Relaxed structures from a DFT study of interstitial H in amorphous Ga-Zn oxide (Ga:Zn = 1:1)

They can include metastable forms and reference structures, such as a clean host or a free molecule. Learned potentials proposed many of the starting structures, and made any amorphous part.

A periodic cell (Ga36HO90Zn36, charge +1), relaxed in HSE06:
163
Lattice="12.6973 0 0 0 12.6973 0 0 0 12.6973" pbc="T T T"
O 8.05 1.002 0.02
Zn 7.071 7.378 0.087
O 5.471 1.022 0.248
O 0.445 7.213 0.228
Zn 6.742 2.524 0.38
Zn 3.74 0.992 0.943
O 2.93 11.928 0.9
Ga 0.568 5.49 0.967
O 7.265 11.322 0.979
Zn 11.951 8.693 1.201
O 10.342 12.429 1.324
O 5.842 6.276 1.511
O 7.85 8.501 1.48
Zn 1.186 11.506 1.499
Ga 8.488 12.664 1.482
Ga 11.282 1.473 1.587
Zn 10.045 4.643 1.57
O 3.075 8.116 1.797
O 0.387 1.684 1.977
O 7.168 3.455 2.024
O 1.879 4.769 2.119
O 11.817 5.381 2.113
O 0.542 9.827 2.088
Ga 6.914 9.894 2.167
Zn 1.877 2.869 2.274
O 10.263 2.841 2.365
O 8.703 5.827 2.38
Ga 6.949 5.211 2.525
Zn 4.692 7.449 2.644
Ga 8.958 7.638 2.647
O 10.749 7.997 2.578
O 3.301 1.659 2.746
Ga 1.81 8.793 2.88
O 7.959 0.746 3.036
O 5.485 9.201 3.07
H 2.376 12.688 3.311
Ga 11.762 6.692 3.382
O 0.864 7.27 3.439
Ga 7.413 2.436 3.501
O 7.965 10.602 3.501
O 1.545 12.237 3.548
Ga 2.017 5.795 3.635
O 5.035 12.128 3.633
O 11.175 0.815 3.797
Zn 0.376 1.12 3.864
Zn 6.911 12.168 4.027
Ga 4.445 1.117 4.099
O 3.676 6.36 4.09
Ga 10.307 2.439 4.164
Zn 4.437 10.352 4.206
O 6.441 5.224 4.279
O 2.538 9.738 4.318
O 5.823 2.323 4.435
O 8.419 7.955 4.451
O 8.636 2.864 4.807
Zn 10.688 11.941 4.841
Ga 1.414 10.985 4.965
O 1.449 2.063 5.13
O 1.102 5.118 5.062
O 11.248 6.451 5.093
Ga 8.201 9.775 5.112
O 12.371 10.923 5.286
O 11.444 3.268 5.447
Zn 7.207 6.571 5.382
Zn 5.635 3.954 5.502
O 9.933 10.227 5.501
Ga 0.594 3.539 5.765
O 4.101 0.751 5.878
Ga 3.865 6.428 5.921
Zn 9.803 7.468 5.88
O 7.139 11.598 5.875
O 9.786 0.472 6.116
Zn 0.346 6.684 6.155
O 5.48 7.29 6.206
O 4.581 10.122 6.301
Zn 10.501 4.88 6.443
O 8.768 5.929 6.468
Ga 11.455 9.757 6.519
Zn 2.378 1.156 6.564
O 2.334 7.1 6.644
Zn 8.011 2.668 6.69
O 4.169 4.73 6.737
O 1.885 11.696 6.738
Zn 5.614 12.667 6.749
O 7.562 9.037 6.769
Zn 10.954 1.765 6.881
O 12.63 8.428 7.032
Ga 8.415 12.385 6.974
Ga 5.739 8.885 7.055
O 6.713 4.004 7.256
O 7.183 1.02 7.521
O 9.765 3.206 7.491
Ga 3.356 10.738 7.511
O 12.586 1.065 7.555
O 0.971 3.686 7.56
O 10.15 8.441 7.605
O 11.735 5.923 7.689
O 11.48 11.044 7.83
Ga 0.293 12.021 7.808
Zn 8.027 5.54 8.144
Ga 5.37 4.857 8.216
Ga 8.697 9.392 8.224
Zn 2.818 3.634 8.294
Ga 2.296 7.732 8.335
O 8.707 11.232 8.318
O 2.624 1.604 8.462
O 4.498 11.888 8.473
Ga 11.668 7.656 8.57
O 2.482 9.549 8.557
O 6.372 6.261 8.816
Zn 0.52 2.239 8.939
Zn 0.125 4.983 8.948
O 5.699 9.11 8.908
O 3.765 6.962 9.181
Ga 9.73 3.299 9.312
O 1.007 6.924 9.445
Ga 3.745 0.58 9.505
Zn 7.066 1.174 9.495
O 4.31 4.116 9.516
O 8.874 4.857 9.71
Zn 11.33 10.802 9.736
O 0.535 11.725 9.66
Ga 5.433 7.49 9.823
O 8.836 1.847 9.922
O 11.511 3.48 9.866
O 12.217 9.079 9.899
Zn 5.629 10.774 9.875
O 5.209 1.55 10.025
O 1.685 4.252 9.973
O 8.683 9.298 10.051
Zn 1.318 9.88 10.095
O 10.934 6.909 10.31
Zn 8.61 11.229 10.295
Zn 2.77 5.828 10.381
O 6.972 12.134 10.526
O 0.735 1.8 10.828
O 2.832 12.394 10.871
Ga 4.738 3.025 11.023
O 10.296 11.896 11.009
Ga 1.009 0.046 11.145
Ga 9.637 5.781 11.083
Zn 12.632 7.495 11.104
Zn 9.776 8.531 11.425
Zn 9.553 1.098 11.511
Ga 1.734 3.23 11.492
O 5.585 7.316 11.595
Ga 11.561 3.384 11.735
O 2.35 9.518 11.685
O 5.128 10.863 11.763
O 3.275 2.598 12.128
O 5.872 3.96 12.055
O 8.784 7.015 12.051
Ga 3.363 10.988 12.107
O 3.016 5.985 12.239
O 10.271 4.558 12.301
Ga 6.325 12.254 12.311
O 11.076 1.801 12.455
O 0.424 4.065 12.485
Zn 4.905 5.63 12.547
O 10.879 9.603 12.596
Ga 11.079 11.406 12.634
O 0.15 11.955 12.562
Zn 2.562 7.823 12.678

A periodic cell (Ga36HO90Zn36, charge -1), relaxed in r2SCAN:
163
Lattice="12.6973 0 0 0 12.6973 0 0 0 12.6973" pbc="T T T"
O 5.436 1.048 0.107
O 8.044 0.989 0.084
Zn 7.093 7.332 0.062
O 0.464 7.207 0.225
Zn 6.724 2.488 0.443
Zn 3.676 1.058 0.77
O 7.229 11.291 0.941
Ga 0.553 5.485 0.977
O 2.973 11.939 1.003
Zn 12.014 8.745 1.197
O 7.86 8.476 1.427
O 10.316 12.371 1.377
Zn 10.06 4.613 1.547
O 5.859 6.219 1.482
Ga 8.456 12.603 1.537
Ga 11.296 1.386 1.602
O 3.114 8.144 1.74
Zn 1.213 11.698 1.691
O 0.434 1.497 1.959
O 7.056 3.384 2.129
O 1.855 4.725 2.124
O 11.801 5.368 2.122
O 0.591 9.899 2.071
Ga 6.896 9.85 2.137
Zn 1.839 2.814 2.256
O 10.331 2.82 2.336
O 8.711 5.801 2.351
Ga 6.957 5.177 2.545
O 10.759 8.007 2.522
O 3.392 1.759 2.581
Zn 4.698 7.394 2.593
Ga 8.966 7.633 2.617
Ga 1.837 8.814 2.839
O 7.854 0.712 3.06
O 5.568 9.055 3.123
O 0.874 7.259 3.337
Ga 11.762 6.715 3.364
O 7.998 10.63 3.38
O 4.923 11.824 3.409
Ga 7.38 2.392 3.628
Ga 2.012 5.781 3.629
Ga 3.595 0.348 3.745
O 1.815 12.269 3.7
O 11.241 0.817 3.817
Zn 0.474 1.002 3.91
Zn 6.728 12.105 3.939
O 3.669 6.396 4.041
Ga 10.385 2.468 4.145
O 6.451 5.25 4.294
Zn 4.45 10.123 4.292
O 8.435 7.996 4.41
O 2.519 9.634 4.358
O 8.733 2.949 4.76
O 6.061 2.25 4.907
Zn 10.701 11.942 4.856
Ga 1.453 10.979 4.997
O 1.479 2.096 5.115
O 1.092 5.145 5.07
O 11.255 6.508 5.082
Ga 8.198 9.862 5.06
O 12.373 10.877 5.188
Zn 7.221 6.64 5.358
O 11.457 3.308 5.458
O 9.952 10.217 5.493
O 3.904 0.344 5.598
Zn 5.623 4.018 5.55
O 7.194 11.487 5.721
Ga 0.604 3.543 5.779
Ga 3.915 6.582 5.865
Zn 9.803 7.535 5.868
O 9.71 0.47 6.062
Zn 0.366 6.704 6.144
O 5.541 7.422 6.11
Zn 5.615 0.814 6.203
O 4.538 10.052 6.322
Zn 10.497 4.902 6.43
O 8.781 5.967 6.447
Ga 11.51 9.778 6.498
Zn 2.67 1.451 6.556
Zn 7.987 2.741 6.6
O 2.354 7.165 6.612
O 4.296 4.958 6.678
O 7.627 9.03 6.761
O 1.827 11.616 6.783
Zn 10.861 1.749 6.874
Ga 8.309 12.364 6.889
H 3.815 2.671 7.001
O 12.673 8.434 7.027
Ga 5.805 8.954 7.074
O 7.119 1.054 7.411
O 6.754 4.034 7.371
O 9.725 3.224 7.471
Ga 3.354 10.78 7.511
O 12.434 1.083 7.622
O 0.98 3.671 7.572
O 10.196 8.455 7.609
O 11.742 5.916 7.672
O 11.536 11.055 7.823
Ga 0.344 12.094 7.865
Zn 8.036 5.536 8.124
Zn 2.881 3.419 8.234
Ga 5.357 4.93 8.223
Ga 8.744 9.431 8.203
Ga 2.308 7.755 8.325
O 8.668 11.282 8.289
O 2.347 1.352 8.594
Ga 11.713 7.658 8.565
O 2.51 9.552 8.6
O 4.383 11.813 8.638
O 6.402 6.315 8.822
Zn 0.185 4.987 8.897
O 5.787 9.133 8.935
Zn 0.447 2.233 8.976
O 3.787 6.987 9.178
Ga 9.684 3.264 9.298
Zn 6.979 1.137 9.404
O 0.992 6.92 9.393
O 4.289 4.165 9.534
Ga 3.634 0.508 9.579
O 8.871 4.848 9.706
Zn 11.315 10.797 9.724
O 0.51 11.742 9.733
Ga 5.455 7.528 9.829
O 5.127 1.555 9.922
O 8.757 1.812 9.9
O 11.473 3.434 9.851
O 12.233 9.082 9.909
Zn 5.548 10.793 9.882
O 1.69 4.221 9.95
O 8.801 9.351 10.038
Zn 1.332 9.907 10.101
Zn 2.896 5.718 10.314
O 10.972 6.894 10.317
Zn 8.597 11.27 10.274
O 6.943 12.142 10.511
O 0.64 1.836 10.928
Ga 4.773 3.002 10.996
O 10.292 11.906 11.017
Ga 9.681 5.748 11.069
Zn 12.686 7.489 11.09
O 2.783 12.443 11.061
Ga 0.949 0.07 11.227
Zn 9.833 8.506 11.408
Zn 9.484 1.091 11.511
Ga 1.726 3.251 11.494
O 5.582 7.308 11.607
Ga 11.575 3.294 11.719
O 2.335 9.5 11.706
O 5.087 10.844 11.787
O 8.808 6.995 12.02
O 3.283 2.619 12.095
O 5.903 3.93 12.054
O 3.032 5.944 12.198
Ga 3.322 10.969 12.205
O 10.286 4.505 12.288
Ga 6.295 12.235 12.296
O 11.027 1.74 12.474
O 0.405 4.048 12.509
Zn 4.917 5.59 12.527
Zn 2.583 7.783 12.633
O 10.894 9.592 12.595
Ga 11.074 11.4 12.648
O 0.138 11.965 12.663

A periodic cell (Ga36HO90Zn36, charge -1), relaxed in HSE06:
163
Lattice="12.6973 0 0 0 12.6973 0 0 0 12.6973" pbc="T T T"
O 0.129 11.986 0
O 5.44 1.048 0.128
O 8.037 0.999 0.116
Zn 7.073 7.343 0.07
O 0.471 7.198 0.212
Zn 6.715 2.498 0.46
Zn 3.691 1.053 0.803
O 7.223 11.297 0.934
Ga 0.572 5.484 0.961
O 2.97 11.939 0.967
Zn 12.035 8.749 1.177
O 7.875 8.491 1.409
O 10.299 12.42 1.383
Zn 10.075 4.62 1.549
O 5.866 6.236 1.47
Ga 11.27 1.431 1.589
Ga 8.431 12.604 1.571
Zn 1.241 11.647 1.682
O 3.119 8.127 1.766
O 0.384 1.566 1.98
O 7.064 3.408 2.138
O 1.871 4.742 2.109
O 11.824 5.367 2.107
O 0.603 9.873 2.097
Ga 6.915 9.863 2.134
Zn 1.829 2.83 2.246
O 8.715 5.827 2.302
O 10.316 2.838 2.364
Ga 6.972 5.198 2.523
O 10.774 7.99 2.495
O 3.358 1.761 2.593
Zn 4.718 7.401 2.616
Ga 8.979 7.648 2.597
Ga 1.849 8.796 2.864
O 7.788 0.718 3.071
O 5.583 9.079 3.125
Ga 11.78 6.71 3.345
O 8.029 10.658 3.342
O 0.888 7.25 3.358
O 4.873 11.85 3.441
Ga 7.346 2.401 3.635
Ga 2.03 5.775 3.623
O 1.788 12.259 3.7
Ga 3.57 0.39 3.796
O 11.197 0.809 3.865
Zn 0.428 0.978 3.877
Zn 6.674 12.116 3.979
O 3.678 6.387 4.063
Ga 10.368 2.465 4.164
O 6.46 5.344 4.258
Zn 4.45 10.143 4.305
O 8.442 8.01 4.379
O 2.51 9.637 4.379
O 8.711 2.926 4.768
O 5.985 2.344 4.852
Zn 10.659 11.937 4.904
O 1.1 5.114 5.042
Ga 8.218 9.868 5.022
Ga 1.438 10.977 4.996
O 1.421 2.037 5.127
O 11.275 6.508 5.06
O 12.374 10.913 5.268
Zn 7.237 6.684 5.371
O 11.458 3.296 5.473
Zn 5.644 4.122 5.505
O 9.979 10.158 5.471
O 3.823 0.416 5.625
O 7.212 11.391 5.676
Ga 0.613 3.524 5.761
Zn 9.812 7.527 5.824
Ga 3.91 6.563 5.889
O 9.659 0.443 6.117
Zn 0.376 6.692 6.124
O 5.535 7.391 6.17
O 4.54 10.02 6.344
Zn 5.288 1.38 6.433
Zn 10.511 4.889 6.434
O 8.809 5.961 6.429
Ga 11.514 9.743 6.504
Zn 2.31 1.076 6.585
Zn 7.995 2.755 6.614
O 2.348 7.147 6.611
O 4.255 4.919 6.698
O 7.655 8.985 6.752
O 1.796 11.625 6.828
Ga 8.157 12.409 6.846
Zn 10.86 1.701 6.887
O 12.677 8.412 7.034
Ga 5.838 8.95 7.087
H 4.289 2.502 7.256
O 6.765 4.094 7.314
O 7.048 1.118 7.397
O 9.742 3.196 7.479
O 1.082 3.628 7.533
Ga 3.358 10.757 7.521
O 12.467 1.03 7.618
O 10.199 8.417 7.574
O 11.788 5.892 7.661
O 11.443 10.978 7.874
Ga 0.235 12.003 7.924
Zn 8.042 5.549 8.105
Ga 8.81 9.503 8.125
Zn 2.991 3.362 8.177
Ga 5.367 4.93 8.222
O 8.496 11.312 8.243
Ga 2.328 7.727 8.324
O 2.403 1.389 8.543
Ga 11.69 7.626 8.549
O 2.508 9.523 8.583
O 4.361 11.79 8.656
O 6.418 6.294 8.845
Zn 0.267 4.965 8.852
Zn 0.486 2.228 8.963
O 5.853 9.124 8.952
O 3.822 6.968 9.145
Ga 9.689 3.252 9.298
Zn 6.963 1.156 9.397
O 1.091 6.827 9.419
O 4.314 4.156 9.534
Ga 3.638 0.503 9.574
O 8.883 4.841 9.679
O 11.475 3.419 9.846
Ga 5.463 7.516 9.823
Zn 11.208 10.596 9.783
O 0.463 11.676 9.76
O 8.742 1.827 9.92
O 1.711 4.15 9.936
O 12.31 8.987 9.888
O 9.239 9.555 9.938
Zn 5.576 10.801 9.873
O 5.113 1.54 9.968
Zn 1.353 9.885 10.102
Zn 8.65 11.415 10.2
Zn 2.875 5.702 10.288
O 10.989 6.862 10.29
O 6.954 12.155 10.518
O 0.648 1.79 10.902
Ga 4.753 3.002 11.014
Ga 9.663 5.77 11.029
O 10.319 11.973 11.039
O 2.752 12.422 11.016
Zn 0.023 7.407 11.058
Ga 0.92 0.031 11.223
Zn 9.836 8.529 11.446
Zn 9.474 1.122 11.545
Ga 1.71 3.205 11.482
O 5.571 7.327 11.601
Ga 11.557 3.352 11.707
O 2.359 9.502 11.709
O 5.095 10.868 11.772
O 8.732 7.054 11.872
O 3.267 2.61 12.107
O 5.885 3.929 12.062
O 3.036 5.958 12.169
Ga 3.335 10.982 12.174
O 10.28 4.568 12.278
Ga 6.303 12.25 12.296
O 11.014 1.814 12.48
O 0.409 4.057 12.481
Zn 4.912 5.6 12.517
Zn 2.61 7.789 12.645
O 10.916 9.631 12.596
Ga 11.06 11.444 12.662

A periodic cell (Ga36HO90Zn36, charge -1), relaxed in r2SCAN:
163
Lattice="12.6973 0 0 0 12.6973 0 0 0 12.6973" pbc="T T T"
Zn 7.103 7.327 0.007
O 5.371 1.041 0.12
O 8.039 1.04 0.128
O 0.46 7.157 0.287
Zn 6.685 2.458 0.509
Zn 3.544 1.062 0.74
O 7.196 11.299 0.926
O 2.871 11.924 0.903
Ga 0.669 5.387 1.036
Zn 11.982 8.706 1.236
O 10.265 12.302 1.33
O 5.844 6.216 1.449
Ga 11.289 1.257 1.492
O 7.829 8.423 1.451
Zn 1.052 11.772 1.527
Ga 8.424 12.6 1.535
Zn 10.126 4.583 1.614
O 3.055 8.17 1.735
O 0.35 0.915 1.775
O 0.533 9.944 2.075
Ga 6.952 9.868 2.127
O 6.997 3.37 2.2
O 2.05 4.84 2.186
O 11.89 5.309 2.188
Zn 4.787 7.618 2.225
O 10.445 2.732 2.284
O 8.696 5.728 2.41
O 10.747 7.926 2.549
O 3.423 1.651 2.566
Ga 6.917 5.175 2.55
Ga 8.95 7.572 2.633
Ga 1.79 8.874 2.839
O 7.843 0.694 3.082
O 5.57 9.111 3.076
Zn 3.18 3.375 3.28
Ga 11.788 6.675 3.408
O 0.882 7.321 3.435
O 8.058 10.609 3.369
O 4.972 11.799 3.581
Zn 0.624 1.103 3.664
Ga 7.474 2.39 3.668
Ga 2.025 5.848 3.695
Ga 3.661 0.343 3.808
O 1.918 12.297 3.829
O 11.348 0.797 3.943
H 4.504 5.989 4.037
Zn 6.8 12.066 4.024
Ga 10.5 2.435 4.107
O 6.148 5.347 4.22
O 3.701 6.528 4.289
Zn 4.436 10.072 4.319
O 8.37 7.922 4.419
O 2.497 9.612 4.384
O 8.863 2.972 4.718
Zn 4.925 3.781 4.858
Zn 10.759 11.934 4.919
O 1.519 2.172 4.998
Ga 8.253 9.796 5.049
Ga 1.495 10.999 5.024
O 6.296 2.384 5.104
O 1.072 5.215 5.111
O 11.205 6.473 5.111
O 11.494 3.327 5.446
Zn 7.131 6.515 5.399
O 10.059 10.099 5.356
O 3.957 0.708 5.627
O 12.474 11.035 5.591
Ga 0.623 3.568 5.731
O 7.3 11.36 5.744
Zn 9.712 7.435 5.895
O 9.748 0.373 6.162
Ga 3.871 6.386 6.234
Zn 0.279 6.67 6.226
Zn 5.642 0.909 6.305
O 5.49 7.232 6.326
O 4.541 9.971 6.335
Zn 10.464 4.838 6.433
Zn 2.3 1.14 6.491
Zn 7.907 2.811 6.531
O 8.682 5.862 6.461
Ga 11.401 9.679 6.586
Zn 10.908 1.735 6.82
O 2.287 7.046 6.76
O 7.621 8.906 6.758
O 1.962 11.708 6.792
O 4.19 4.655 6.912
Ga 8.324 12.291 6.958
O 12.641 8.413 7.096
Ga 5.804 8.87 7.095
O 7.147 0.972 7.438
O 12.6 1.023 7.391
O 9.749 3.172 7.445
O 0.97 3.665 7.542
O 10.143 8.379 7.638
Ga 3.388 10.726 7.55
Ga 0.186 11.922 7.599
O 11.68 5.878 7.709
O 6.947 3.804 7.86
O 11.313 11.011 7.86
Zn 8.032 5.512 8.213
Zn 2.838 3.663 8.264
Ga 5.471 4.711 8.335
Ga 8.661 9.309 8.26
O 8.561 11.152 8.342
O 2.64 1.63 8.386
Ga 2.207 7.758 8.427
Ga 11.694 7.61 8.645
O 2.428 9.562 8.582
O 4.426 11.817 8.597
Zn 0.553 2.143 8.823
O 6.349 6.253 8.869
O 5.748 9.108 8.944
Zn 0.062 4.906 8.959
Ga 9.664 3.25 9.267
O 3.703 7.02 9.256
Zn 7.015 1.175 9.405
O 0.858 6.949 9.436
Ga 3.679 0.553 9.483
O 0.477 11.748 9.515
O 4.284 4.155 9.655
O 8.916 4.841 9.76
Ga 5.412 7.498 9.834
Zn 11.286 10.841 9.752
O 5.168 1.55 9.926
O 8.79 1.785 9.892
O 11.455 3.452 9.854
Zn 5.563 10.797 9.87
O 1.652 4.274 9.962
O 12.146 9.102 9.975
O 8.632 9.199 10.093
Zn 1.24 9.939 10.088
Zn 8.498 11.133 10.32
Zn 2.921 5.687 10.382
O 10.944 6.883 10.381
O 6.926 12.15 10.544
O 0.686 1.795 10.738
O 2.749 12.416 10.884
O 10.171 11.833 11.024
Ga 0.903 0.021 11.051
Ga 4.771 2.935 11.061
Ga 9.691 5.704 11.144
Zn 12.645 7.5 11.173
Zn 9.813 8.455 11.405
Zn 9.445 1.047 11.507
Ga 1.691 3.208 11.461
O 5.557 7.297 11.62
O 2.299 9.473 11.643
Ga 11.548 3.283 11.718
O 5.038 10.828 11.765
O 3.236 2.554 12.054
O 5.874 3.898 12.123
O 8.841 6.937 12.126
Ga 3.259 10.972 12.116
O 3.009 5.946 12.256
Ga 6.213 12.227 12.295
O 11.062 1.665 12.371
O 10.286 4.464 12.36
O 0.094 11.738 12.355
O 0.402 3.989 12.518
Zn 4.894 5.555 12.512
Zn 2.493 7.784 12.619
Ga 11.015 11.31 12.608
O 10.808 9.511 12.659

A periodic cell (Ga36HO90Zn36, charge -1), relaxed in HSE06:
163
Lattice="12.6973 0 0 0 12.6973 0 0 0 12.6973" pbc="T T T"
Zn 7.11 7.327 0.008
O 5.378 1.027 0.127
O 8.043 1.047 0.126
O 0.459 7.151 0.282
Zn 6.681 2.457 0.509
Zn 3.552 1.049 0.741
O 7.199 11.302 0.927
O 2.864 11.916 0.89
Ga 0.66 5.391 1.036
Zn 11.968 8.717 1.243
O 10.261 12.314 1.317
O 5.848 6.221 1.45
Ga 11.29 1.262 1.488
O 7.832 8.421 1.456
Zn 1.047 11.768 1.511
Ga 8.422 12.61 1.523
Zn 10.128 4.586 1.62
O 0.339 0.903 1.783
O 3.046 8.161 1.752
O 0.534 9.941 2.078
Ga 6.962 9.868 2.123
O 7.002 3.373 2.206
O 2.039 4.859 2.187
O 11.89 5.321 2.19
Zn 4.789 7.626 2.227
O 10.462 2.735 2.292
O 8.692 5.735 2.408
Ga 6.917 5.177 2.547
O 3.417 1.641 2.562
Ga 8.947 7.573 2.641
O 10.742 7.922 2.553
Ga 1.784 8.874 2.847
O 7.842 0.696 3.069
O 5.564 9.133 3.054
Zn 3.197 3.391 3.217
Ga 11.787 6.679 3.412
O 0.876 7.326 3.446
O 8.061 10.601 3.368
O 4.968 11.817 3.607
Zn 0.619 1.089 3.672
Ga 7.486 2.387 3.664
Ga 2.014 5.855 3.701
Ga 3.658 0.357 3.822
O 1.925 12.301 3.854
O 11.345 0.796 3.952
H 4.488 5.968 4.037
Zn 6.808 12.059 4.008
Ga 10.508 2.432 4.11
O 6.155 5.359 4.211
O 3.695 6.508 4.296
Zn 4.435 10.082 4.317
O 8.369 7.928 4.421
O 2.493 9.62 4.381
O 8.871 2.958 4.714
Zn 4.941 3.781 4.828
Zn 10.765 11.933 4.933
O 1.495 2.161 5.017
Ga 1.497 10.999 5.033
O 6.311 2.386 5.096
O 1.066 5.207 5.108
O 11.204 6.477 5.109
Ga 8.264 9.802 5.051
Zn 7.129 6.522 5.4
O 10.069 10.087 5.359
O 11.492 3.324 5.451
O 3.959 0.736 5.631
O 12.481 11.031 5.601
Ga 0.619 3.566 5.735
O 7.319 11.366 5.731
Zn 9.709 7.432 5.897
O 9.753 0.371 6.171
Ga 3.872 6.383 6.235
Zn 0.275 6.666 6.227
Zn 5.644 0.937 6.307
O 5.485 7.238 6.325
O 4.546 9.972 6.343
Zn 10.462 4.839 6.438
Zn 2.297 1.135 6.491
Zn 7.912 2.813 6.534
O 8.679 5.864 6.465
Ga 11.407 9.678 6.591
Zn 10.909 1.734 6.825
O 2.291 7.041 6.758
O 7.619 8.919 6.76
O 1.963 11.699 6.799
O 4.182 4.664 6.926
Ga 8.322 12.297 6.953
O 12.638 8.41 7.099
Ga 5.805 8.869 7.098
O 7.148 0.97 7.442
O 12.593 1.012 7.411
O 9.751 3.172 7.457
O 0.968 3.661 7.544
O 10.147 8.382 7.636
Ga 3.388 10.716 7.555
Ga 0.188 11.917 7.601
O 11.682 5.881 7.708
O 6.934 3.808 7.851
O 11.323 11.005 7.863
Zn 8.02 5.504 8.217
Ga 8.673 9.321 8.249
Zn 2.839 3.666 8.263
Ga 5.463 4.712 8.336
O 8.565 11.158 8.33
O 2.649 1.628 8.387
Ga 2.208 7.746 8.423
Ga 11.698 7.609 8.642
O 2.428 9.546 8.573
O 4.411 11.807 8.609
Zn 0.583 2.131 8.819
O 6.338 6.251 8.861
O 5.74 9.1 8.944
Zn 0.053 4.895 8.959
Ga 9.662 3.254 9.274
O 3.699 7.015 9.257
Zn 7.015 1.171 9.411
O 0.862 6.94 9.434
Ga 3.679 0.549 9.487
O 0.485 11.738 9.514
O 4.286 4.151 9.656
O 8.916 4.843 9.761
Ga 5.405 7.491 9.83
Zn 11.301 10.836 9.753
O 5.162 1.545 9.935
O 8.786 1.798 9.902
O 11.445 3.468 9.871
Zn 5.557 10.789 9.873
O 1.654 4.261 9.963
O 12.151 9.091 9.974
O 8.649 9.216 10.076
Zn 1.247 9.926 10.08
Zn 8.507 11.146 10.303
Zn 2.912 5.683 10.383
O 10.943 6.88 10.374
O 6.923 12.14 10.549
O 0.686 1.785 10.735
O 2.745 12.411 10.88
Ga 0.904 0.014 11.044
O 10.177 11.836 11.019
Ga 4.759 2.934 11.059
Ga 9.69 5.708 11.139
Zn 12.642 7.486 11.165
Zn 9.814 8.459 11.393
Zn 9.452 1.053 11.51
Ga 1.682 3.197 11.458
O 5.572 7.292 11.609
O 2.302 9.471 11.643
Ga 11.543 3.303 11.727
O 5.033 10.826 11.767
O 3.227 2.546 12.045
O 5.862 3.887 12.122
O 8.838 6.945 12.104
Ga 3.256 10.968 12.11
O 3.022 5.953 12.248
O 0.083 11.747 12.347
Ga 6.21 12.217 12.295
O 11.06 1.688 12.376
O 10.288 4.483 12.364
O 0.406 3.994 12.515
Zn 4.904 5.561 12.509
Zn 2.49 7.782 12.636
Ga 11.01 11.316 12.603
O 10.808 9.52 12.653
